Relaxed structures: amorphous SiO2/HfO2 with an oxide layer of 75% Nb and 25% U

Each slab has the added oxide between SiO2 below and HfO2 above. Learned potentials melted, quenched and relaxed it. DFT then relaxed only its middle, for up to 12 steps.

A slab (Hf24Nb6O117Si24U2), relaxed in r2SCAN:
173
Lattice="10.5 0 0 0 10.5 0 0 0 30" pbc="T T F"
O 8.124 0.929 5.287
O 7.974 6.078 5.431
O 9.106 3.44 5.488
O 7.489 8.835 5.504
O 5.513 0.102 5.6
O 0.269 1.223 5.559
Si 9.298 1.867 5.925
Si 7.098 10.354 5.949
O 2.879 0.58 6.099
O 4.642 2.486 6.192
Si 8.251 4.642 6.21
O 5.643 7.14 6.224
Si 7.268 7.373 6.185
O 6.774 4.021 6.41
O 4.247 4.987 6.447
O 1.047 9.253 6.364
Si 1.318 0.357 6.48
Si 4.408 0.924 6.484
O 2.831 7.26 6.543
Si 5.257 3.793 6.878
Si 4.265 6.544 6.867
Si 1.547 7.996 7.27
O 9.171 1.807 7.545
O 7.22 0.104 7.561
O 9.016 5.047 7.599
O 0.276 7.023 7.553
O 8.074 7.434 7.618
O 1.049 0.831 8.017
O 4.71 0.629 8.074
Si 9.333 6.546 8.173
O 5.75 8.758 8.377
O 5.366 3.629 8.491
O 4.401 6.579 8.489
Si 6.03 10.327 8.614
Si 10.263 1.562 8.698
O 2.059 8.61 8.678
O 2.837 3.448 9.051
O 0.192 3.011 9.241
Si 5.078 7.727 9.402
Si 4.329 3.37 9.702
O 9.435 6.624 9.796
O 9.828 0.548 9.882
Si 1.528 3.445 10.013
O 6.369 0.244 10.147
Si 2.466 8.677 10.214
O 6.189 7.032 10.319
O 4.084 8.681 10.296
O 4.567 1.995 10.491
O 1.288 4.92 10.572
O 4.351 4.517 10.838
O 1.647 9.918 10.854
O 2.125 7.335 10.992
Si 0.051 10.199 11.053
O 9.788 8.79 11.215
Si 5.642 1.126 11.338
O 1.725 2.414 11.252
Si 9.486 7.192 11.327
Si 1.615 6.002 11.7
Si 6.483 6.964 11.899
O 8.085 6.86 12.067
O 6.55 2.19 12.193
O 0.149 6.481 12.272
O 4.848 0.212 12.43
O 10.492 0.716 12.376
Si 4.313 4.845 12.421
O 5.576 5.839 12.582
O 5.921 8.281 12.62
Si 1.071 2.015 12.668
O 2.806 5.482 12.696
O 7.694 10.334 12.759
O 0.268 3.201 13.369
O 4.691 3.651 13.439
O 2.243 1.507 13.659
Nb 4.755 9.256 13.687
Nb 8.861 0.167 13.973
Nb 6.469 2.979 13.973
O 9.868 9.025 14.009
O 2.902 9.496 13.99
O 8.35 2.197 14.214
O 7.118 4.7 14.438
O 9.354 6.124 14.914
O 4.558 7.655 15.013
O 5.835 9.99 14.98
O 0.105 0.998 15.109
Nb 2.171 0.363 15.201
Hf 10.07 2.976 15.242
Hf 0.061 7.658 15.217
O 5.918 2.114 15.514
Si 8.051 5.441 15.584
O 1.898 6.968 15.572
O 8.186 10.447 15.821
O 1.007 4.157 16.058
O 1.14 9.531 16.081
O 3.727 0.222 16.345
O 8.631 4.088 16.33
O 3.829 4.963 16.306
Nb 3.557 6.901 16.349
O 2.046 1.902 16.615
O 7.327 6.462 16.582
U 6.048 0.359 16.814
O 9.63 8.245 16.846
Hf 9.953 10.41 17.05
O 9.651 1.96 17.174
Nb 2.478 3.948 17.182
O 6.162 8.984 17.624
O 3.634 7.939 17.882
Hf 7.909 7.944 17.853
O 6.958 1.394 18.126
Hf 2.794 0.964 18.271
O 2.241 5.367 18.328
O 3.762 2.808 18.408
O 10.002 5.234 18.354
U 9.118 3.492 18.488
O 8.545 9.888 18.459
O 0.933 10.449 18.612
O 4.512 0.107 18.725
O 0.872 3.124 18.781
O 7.474 4.411 19.007
O 8.238 7.073 19.515
Hf 4.545 8.755 19.642
O 5.441 6.977 19.747
O 0.701 7.308 19.727
Hf 0.911 5.379 19.883
O 9.315 1.794 20.023
Hf 7.694 0.403 20.189
Hf 0.758 9.122 20.156
O 2.573 1.484 20.291
Hf 6.902 5.882 20.313
Hf 4.502 2.659 20.406
O 6.129 1.693 20.491
Hf 0.791 2.331 20.614
O 2.726 9.177 20.628
O 6.189 9.502 20.639
O 9.912 4.181 20.707
O 2.269 4.046 20.8
O 5.658 4.284 20.781
O 9.464 9.674 20.826
O 0.748 0.44 22.371
O 4.248 0.447 22.367
O 7.748 0.447 22.369
O 0.752 5.69 22.374
O 4.249 5.698 22.372
O 7.748 5.699 22.375
O 0.75 3.164 22.565
O 4.249 3.172 22.568
O 7.752 3.173 22.562
O 0.749 8.414 22.556
O 4.25 8.421 22.57
O 7.748 8.421 22.568
Hf 2.498 9.534 22.849
Hf 9.5 9.536 22.85
Hf 2.499 4.285 22.857
Hf 6 4.29 22.853
Hf 9.502 4.287 22.856
Hf 5.998 9.537 22.855
Hf 0.748 1.696 23.956
Hf 4.248 1.699 23.953
Hf 7.749 1.703 23.952
Hf 4.248 6.949 23.958
Hf 0.749 6.951 23.954
Hf 7.748 6.952 23.959
O 2.497 0.404 24.321
O 5.996 0.409 24.324
O 9.498 0.406 24.323
O 2.501 5.657 24.328
O 5.997 5.658 24.327
O 9.499 5.659 24.327
O 2.497 2.846 24.385
O 6.001 2.849 24.377
O 9.499 2.848 24.382
O 2.494 8.099 24.38
O 5.999 8.1 24.386
O 9.502 8.101 24.379

A slab (Hf24Nb6O117Si24U2), relaxed in r2SCAN:
173
Lattice="10.5 0 0 0 10.5 0 0 0 30" pbc="T T F"
O 7.371 4.934 5.279
O 4.651 5.591 5.251
O 1.428 1.684 5.526
O 9.384 2.866 5.521
O 2.756 3.813 5.487
O 6.246 7.569 5.466
O 9.777 0.232 5.791
Si 6.162 5.963 5.768
O 4.251 1.66 5.953
Si 10.389 1.69 6.095
O 6.855 2.518 6.131
Si 8.045 3.649 6.107
Si 3.29 5.213 6.07
O 2.093 6.323 6.082
O 6.211 10.37 6.092
Si 2.782 2.344 6.175
O 8.3 8.687 6.239
O 0.492 8.458 6.429
Si 6.706 8.83 6.412
Si 5.757 1.38 6.566
Si 9.676 9.382 6.674
Si 1.117 7.121 7.121
O 6.214 5.723 7.374
O 8.59 4.231 7.547
O 3.717 4.89 7.6
O 10.267 6.33 7.606
O 10.495 1.789 7.726
O 2.528 2.356 7.794
O 6.161 8.542 7.909
O 5.701 1.542 8.179
O 9.468 9.701 8.245
O 0.676 4.146 8.411
Si 9.78 4.975 8.373
Si 5.046 5.304 8.405
O 2.06 7.514 8.392
Si 1.121 2.605 8.568
O 5.785 3.979 9.015
Si 5.702 2.457 9.513
Si 6.647 8.435 9.491
O 4.667 6.224 9.705
O 8.943 5.135 9.765
Si 9.422 9.726 9.822
Si 1.502 7.775 9.921
O 1.541 2.057 10.014
O 7.222 6.986 9.951
O 7.869 9.326 10.079
O 3.26 0.12 10.19
O 0.21 8.764 10.211
O 5.326 8.951 10.232
O 6.979 1.969 10.418
O 4.31 2.419 10.351
O 9.441 0.705 10.5
O 1.172 6.311 10.483
Si 2.945 1.619 10.703
Si 7.775 5.706 10.789
O 2.8 8.193 10.754
Si 3.921 9.338 10.877
Si 8.261 1.508 11.314
Si 4.852 5.907 11.331
O 6.312 5.118 11.371
O 0.878 4.019 11.492
O 3.383 5.221 11.709
Si 1.75 5.361 11.657
O 8.927 2.857 11.957
O 8.704 5.671 12.141
O 2.722 1.674 12.296
O 5.045 7.091 12.459
O 4.133 9.494 12.462
O 7.881 0.612 12.611
Nb 9.881 4.272 12.751
O 0.971 5.828 13.045
Si 4.269 8.194 13.426
O 0.862 2.927 13.885
O 2.913 7.441 13.89
Nb 2.454 1.906 14.163
Nb 7.996 0.972 14.517
O 9.374 4.229 14.545
O 2.959 0.109 14.577
O 3.846 3.011 14.591
O 6.876 2.528 14.769
O 4.896 8.851 14.795
Nb 1.516 6.553 14.874
O 10.139 6.901 15.156
O 7.429 10.077 15.31
O 9.583 1.357 15.47
O 1.78 4.882 15.545
Si 4.166 10.127 15.579
Hf 0.213 3.49 15.849
O 5.096 0.928 15.907
O 1.535 1.739 16.048
O 5.627 5.14 15.995
U 5.417 2.996 16.102
O 1.638 7.692 16.38
O 7.595 7.081 16.753
O 9.974 9.211 16.835
O 3.527 9.749 16.988
O 4.119 7.226 17.095
Hf 0.218 0.644 17.154
O 10.277 5.088 17.23
Nb 5.798 6.556 17.2
U 9.742 7.245 17.176
O 6.856 3.23 17.539
O 4.027 3.323 17.488
O 10.23 2.542 17.683
Hf 2.634 8.357 18.023
O 1.493 10.318 18.613
O 0.92 7.221 18.672
O 5.378 5.393 18.852
O 6.026 7.809 18.852
O 8.619 0.15 18.95
O 8.731 8.059 18.975
O 5.715 10.418 19.012
O 8.698 5.435 19.078
Hf 10.345 4.022 19.166
O 1.832 4.661 19.254
Hf 3.703 3.914 19.404
Hf 7.088 4.096 19.351
Nb 7.216 9.338 19.473
O 3.351 7.57 19.854
O 3.263 2.1 20.026
O 8.574 3.019 20.025
O 5.596 2.964 20.11
O 0.422 2.211 20.157
Hf 1.769 0.718 20.436
Hf 5.107 1.051 20.534
Hf 1.633 6.476 20.512
Hf 5.317 6.753 20.539
Hf 9.095 1.18 20.59
Hf 8.892 6.794 20.658
O 7.119 0.203 21.046
O 10.463 5.127 20.986
O 3.727 5.275 21.008
O 6.92 5.408 21.005
O 0.113 7.633 21.042
O 7.107 8.074 21.001
O 3.56 10.34 21.077
O 0.047 10.389 21.125
O 5.301 1.149 22.701
O 1.807 1.15 22.707
O 8.81 1.152 22.699
O 1.807 6.399 22.703
O 5.304 6.399 22.703
O 8.808 6.402 22.701
O 1.805 3.877 22.897
O 5.302 3.878 22.892
O 8.804 3.88 22.894
O 1.808 9.125 22.895
O 5.303 9.128 22.899
O 8.807 9.132 22.895
Hf 0.054 4.996 23.187
Hf 3.554 4.997 23.188
Hf 7.054 4.997 23.186
Hf 0.058 10.248 23.188
Hf 3.555 10.246 23.192
Hf 7.055 10.245 23.186
Hf 1.804 2.412 24.289
Hf 5.303 2.411 24.282
Hf 8.805 2.41 24.282
Hf 1.805 7.661 24.286
Hf 5.305 7.66 24.287
Hf 8.806 7.663 24.283
O 0.055 1.122 24.658
O 3.556 1.123 24.661
O 7.056 1.121 24.652
O 0.052 3.563 24.712
O 3.555 3.564 24.714
O 7.052 3.561 24.708
O 0.055 6.373 24.655
O 3.554 6.372 24.658
O 7.056 6.372 24.655
O 0.055 8.815 24.713
O 3.553 8.813 24.719
O 7.055 8.813 24.712

A slab (Hf24Nb6O117Si24U2), relaxed in r2SCAN:
173
Lattice="10.5 0 0 0 10.5 0 0 0 30" pbc="T T F"
O 0.847 8.879 5.126
O 0.932 1.259 5.341
O 0.265 6.257 5.453
O 2.784 7.264 5.468
Si 1.23 7.497 5.896
O 1.045 3.868 6.046
Si 0.783 10.255 5.977
O 8.918 4.305 6.115
O 5.348 8.243 6.078
O 4.71 5.647 6.206
Si 4.135 7.156 6.325
Si 10.377 4.962 6.359
Si 1.398 2.364 6.47
O 9.794 10.191 6.573
O 8.168 1.87 6.696
O 2.973 2.084 6.772
O 4.761 0.127 6.862
O 6.418 3.913 6.893
O 2.071 10.156 6.995
Si 7.937 3.423 7.07
Si 5.804 9.42 7.146
O 7.31 9.97 7.078
Si 8.584 0.428 7.32
Si 3.33 0.616 7.402
Si 5.347 4.935 7.521
O 1.03 7.616 7.525
O 0.608 2.029 7.851
O 10.328 5.417 7.922
O 3.703 7.353 7.884
O 4.253 4.157 8.431
O 5.888 6.121 8.544
O 8.192 3.64 8.643
O 5.713 8.797 8.65
Si 0.256 6.779 8.69
O 9.165 0.664 8.842
Si 4.938 7.411 8.94
O 3.46 0.611 9.009
Si 0.02 1.457 9.23
O 9.489 7.516 9.39
O 1.366 6.563 9.847
O 1.028 0.526 10.039
Si 4.018 3.767 10.027
O 10.166 2.723 10.136
Si 8.844 3.619 10.105
Si 2.571 0.06 10.247
O 2.477 8.946 10.295
O 5.16 2.657 10.354
O 2.61 3.139 10.543
O 4.665 7.45 10.518
O 9.312 4.967 10.846
Si 9.274 8.006 10.934
O 8.421 9.342 10.918
O 7.661 3.095 11.025
O 4.291 5.02 11.024
Si 1.694 7.704 10.956
O 6.704 0.696 11.2
Si 6.346 2.257 11.328
O 3.13 0.657 11.627
O 0.274 8.205 11.572
Si 4.151 6.469 11.691
Si 7.993 0.02 11.902
O 8.44 7.028 11.928
O 9.271 0.998 12.1
O 2.617 6.946 12.058
Si 9.001 5.56 12.318
Nb 2.384 2.319 12.361
O 6.12 2.607 12.911
O 4.987 6.667 13.041
O 0.586 2.577 13.061
O 10.404 5.787 13.112
O 3.444 3.315 13.233
O 8.026 4.673 13.262
O 7.622 10.125 13.427
Si 9.886 1.592 13.49
O 2.457 0.906 14.172
O 8.666 2.27 14.345
Nb 6.972 3.455 14.324
O 10.35 0.373 14.472
Si 5.479 6.276 14.521
Nb 0.747 6.675 14.544
O 1.302 8.459 14.462
O 5.515 4.637 14.603
O 7.007 6.726 14.765
O 2.108 5.616 15.042
O 5.734 9.343 14.99
Nb 1.605 10.257 15.196
U 7.495 0.15 15.428
O 6.457 1.828 15.413
O 4.489 6.82 15.732
O 9.95 6.614 15.853
O 8.413 9.167 15.948
O 3.286 9.445 16.23
O 7.554 4.416 16.416
Hf 8.029 6.409 16.412
Nb 4.974 8.796 16.519
Hf 3.113 5.209 16.785
O 1.084 0.355 16.91
O 1.768 3.854 17.157
O 4.999 4.08 17.18
O 6.503 7.521 17.206
O 6.185 10.376 17.174
O 2.071 7.069 17.529
U 6.536 3.809 18.326
O 7.686 1.959 18.46
O 8.176 6.07 18.508
Hf 0.989 0.43 18.849
O 3.089 5.129 18.771
O 5.02 8.886 18.808
O 10.414 8.934 18.805
O 5.257 2.131 18.937
O 10.406 2.214 18.86
Hf 6.449 0.379 19.141
Hf 1.398 3.775 19.12
O 5.647 5.573 19.119
O 0.387 5.697 19.097
Nb 1.27 7.525 19.1
O 7.649 9.182 19.07
Hf 6.634 7.406 19.232
O 2.41 1.783 19.312
O 2.274 9.448 19.465
O 7.944 3.955 20.02
Hf 9.047 2.2 20.323
Hf 9.241 5.67 20.331
Hf 4.04 5.492 20.45
O 2.718 7.187 20.39
Hf 3.896 8.928 20.445
Hf 3.957 2.263 20.486
Hf 9.109 9.13 20.452
O 7.863 0.536 20.647
O 8.009 7.304 20.748
O 4.939 0.299 20.779
O 10.438 0.336 20.774
O 2.688 3.868 20.772
O 5.239 3.821 20.92
O 10.369 3.86 20.876
O 5.221 7.35 20.904
O 0.001 7.433 20.885
O 4.037 2.11 22.546
O 9.284 2.108 22.543
O 4.032 5.601 22.549
O 4.035 9.1 22.55
O 9.283 9.098 22.548
O 9.281 5.601 22.55
O 1.309 2.104 22.743
O 6.561 2.103 22.738
O 6.558 5.602 22.746
O 1.309 9.101 22.746
O 6.559 9.101 22.743
O 1.307 5.603 22.752
Hf 0.197 0.353 23.03
Hf 5.447 0.353 23.032
Hf 0.194 3.852 23.035
Hf 5.443 3.852 23.031
Hf 0.194 7.352 23.038
Hf 5.444 7.35 23.032
Hf 2.781 2.103 24.13
Hf 8.031 2.103 24.127
Hf 2.78 5.601 24.135
Hf 8.029 5.601 24.133
Hf 2.78 9.101 24.134
Hf 8.029 9.101 24.131
O 4.074 0.354 24.502
O 9.323 0.355 24.497
O 4.072 3.852 24.505
O 9.323 3.851 24.507
O 4.072 7.351 24.503
O 9.321 7.352 24.509
O 1.634 0.353 24.556
O 6.884 0.354 24.556
O 1.632 3.851 24.562
O 6.882 3.851 24.556
O 1.631 7.354 24.566
O 6.881 7.353 24.559
